Relaxed point defects in CuInMo2O8 (C2/c)

Each is one defect in a periodic cell, named by the atoms that it adds and removes. Nearby atoms may have rearranged, and its site needn't be the most stable one. Unless it was free, the lattice is the bulk crystal's, which may come from another functional.

In in place of one Mo atom (Cu8In9Mo15O64, charge -3), loosely relaxed in r2SCAN:
96
Lattice="-0.2101 0 9.8771 9.4478 0 4.9678 0 11.6128 0" pbc="T T T"
In -0.008 7.66 1.225
Mo 2.305 10.539 1.298
O 3.606 3.616 1.945
O 3.524 9.369 1.977
O 3.44 0.463 2.132
O 3.41 6.418 2.206
O 1.325 5.276 2.73
O 1.258 10.923 2.713
O 0.943 2.39 2.787
O 1.159 7.964 2.999
In 2.253 1.166 3.724
In -0.041 3.936 3.702
Cu 4.716 3.937 3.701
Mo 2.41 6.88 3.701
Mo 6.966 6.868 3.732
In 4.651 9.86 3.727
O 8.208 7.95 4.448
O 8.361 2.164 4.519
O 3.629 2.465 4.507
O 3.551 8.02 4.476
O 8.064 5.228 4.679
O 3.347 5.259 4.675
O 8.161 10.982 4.673
O 3.331 11.064 4.765
O 6.095 0.567 5.211
O 1.264 6.379 5.203
O 5.97 6.45 5.239
O 1.178 0.518 5.441
O 5.844 3.631 5.445
O 0.989 9.367 5.412
O 5.915 9.46 5.439
O 1.123 3.647 5.502
In 4.597 1.781 6.139
Cu -0.127 1.795 6.176
Cu 9.418 1.849 6.183
Mo 2.38 4.736 6.165
Mo 6.93 4.784 6.206
In -0.125 7.608 6.174
Cu 4.608 7.706 6.191
Mo 7.147 10.546 6.168
Mo 2.057 10.615 6.172
O 8.119 3.709 6.944
O 3.356 9.462 6.891
O 3.522 3.685 7.029
O 8.276 9.403 6.967
O 8.074 0.576 7.136
O 3.286 6.428 7.128
O 3.27 0.557 7.225
O 8.011 6.446 7.16
O 1.219 5.233 7.671
O 5.925 5.244 7.729
O 6.008 11.002 7.679
O 1.184 10.972 7.793
O 5.84 2.113 7.88
O 0.961 2.178 7.9
O 1.04 7.938 7.939
O 5.733 8.01 7.897
Mo 7.065 1.038 8.631
Mo 2.305 6.865 8.642
In 4.538 9.822 8.593
Mo 2.105 1.032 8.689
Cu 4.585 3.992 8.691
Mo 6.867 6.862 8.667
Cu -0.17 9.754 8.651
Cu 9.366 9.774 8.663
O 3.336 2.156 9.384
O 8.095 7.941 9.412
O 3.453 8.002 9.403
O 8.177 2.152 9.458
O 3.236 5.249 9.612
O 7.962 5.186 9.616
O 3.192 11.016 9.618
O 8.019 10.981 9.601
O 1.123 0.586 10.186
O 5.953 0.566 10.151
O 1.168 6.413 10.161
O 5.884 6.404 10.2
O 5.675 3.604 10.342
O 1.014 3.714 10.315
O 0.947 9.392 10.339
O 5.781 9.469 10.361
In 4.515 1.776 11.124
Mo 2.215 4.747 11.118
Mo 6.81 4.744 11.135
Cu 4.536 7.661 11.117
Mo 7.022 10.53 11.103
O 8.046 3.64 11.85
O 8.156 9.388 11.895
O 7.99 0.554 12.076
O 7.888 6.379 12.091
O 5.929 10.99 12.641
O 5.806 5.167 12.67
O 5.812 2.117 12.817
O 5.63 8.009 12.827
Mo 7.001 1.032 13.582
In 9.253 3.981 13.569

In in place of one Mo atom (Cu8In9Mo15O64, charge -2, atomic moments summing to 1 μB), loosely relaxed in r2SCAN:
96
Lattice="-0.2101 0 9.8771 9.4478 0 4.9678 0 11.6128 0" pbc="T T T"
Cu -0.022 1.873 1.243
In -0.01 7.656 1.224
Mo 2.304 10.531 1.297
O 3.611 3.622 1.969
O 3.525 9.366 1.973
O 3.452 0.456 2.141
O 3.407 6.414 2.208
O 1.325 5.271 2.725
O 1.261 10.921 2.712
O 0.947 2.384 2.783
O 1.156 7.965 2.997
In 2.258 1.147 3.725
In -0.043 3.945 3.7
Cu 4.699 3.91 3.704
Mo 2.406 6.888 3.704
Mo 6.963 6.872 3.733
In 4.644 9.868 3.724
O 8.204 7.95 4.448
O 8.376 2.148 4.529
O 3.629 2.468 4.507
O 3.549 8.025 4.475
O 8.066 5.227 4.68
O 3.34 5.264 4.681
O 8.166 10.986 4.681
O 3.338 11.075 4.778
O 6.101 0.574 5.212
O 1.261 6.379 5.202
O 5.969 6.442 5.239
O 1.181 0.526 5.44
O 5.844 3.635 5.409
O 0.987 9.372 5.411
O 5.915 9.461 5.435
O 1.126 3.642 5.492
In 4.599 1.777 6.143
Cu -0.125 1.801 6.18
Mo 2.375 4.735 6.167
Mo 6.931 4.779 6.2
In -0.127 7.608 6.174
Cu 4.603 7.707 6.188
Mo 7.143 10.536 6.17
Mo 2.053 10.613 6.176
O 8.134 3.695 6.919
O 3.355 9.467 6.89
O 3.519 3.684 7.026
O 8.276 9.403 6.969
O 8.069 0.586 7.141
O 3.286 6.427 7.13
O 3.269 0.563 7.231
O 8.008 6.436 7.155
O 1.218 5.233 7.667
O 5.933 5.227 7.718
O 6.016 11.007 7.681
O 1.181 10.98 7.794
O 5.843 2.123 7.885
O 0.958 2.18 7.903
O 1.038 7.94 7.938
O 5.729 8.008 7.891
Mo 7.063 1.044 8.641
Mo 2.305 6.873 8.638
In 4.535 9.826 8.594
Mo 2.109 1.039 8.687
Cu 4.589 3.985 8.689
Mo 6.865 6.868 8.662
Cu -0.171 9.752 8.653
Cu 9.367 9.771 8.667
O 3.331 2.168 9.384
O 8.09 7.939 9.411
O 3.453 8.002 9.403
O 8.181 2.158 9.455
O 3.235 5.239 9.615
O 7.958 5.185 9.614
O 3.183 11.024 9.616
O 8.021 10.985 9.602
O 1.133 0.605 10.2
O 5.954 0.568 10.152
O 1.175 6.412 10.163
O 5.879 6.398 10.191
O 1.013 3.719 10.321
O 0.944 9.394 10.336
O 5.665 3.608 10.353
O 5.781 9.472 10.361
In 4.509 1.77 11.117
Mo 6.812 4.744 11.125
Mo 2.221 4.753 11.115
Cu 4.534 7.659 11.114
Mo 7.026 10.523 11.1
O 8.042 3.634 11.842
O 8.16 9.389 11.897
O 7.987 0.562 12.077
O 7.876 6.374 12.088
O 5.806 5.155 12.672
O 5.944 10.988 12.652
O 5.821 2.101 12.814
O 5.626 8.005 12.824
Mo 7.002 1.023 13.58
In 9.252 3.986 13.563
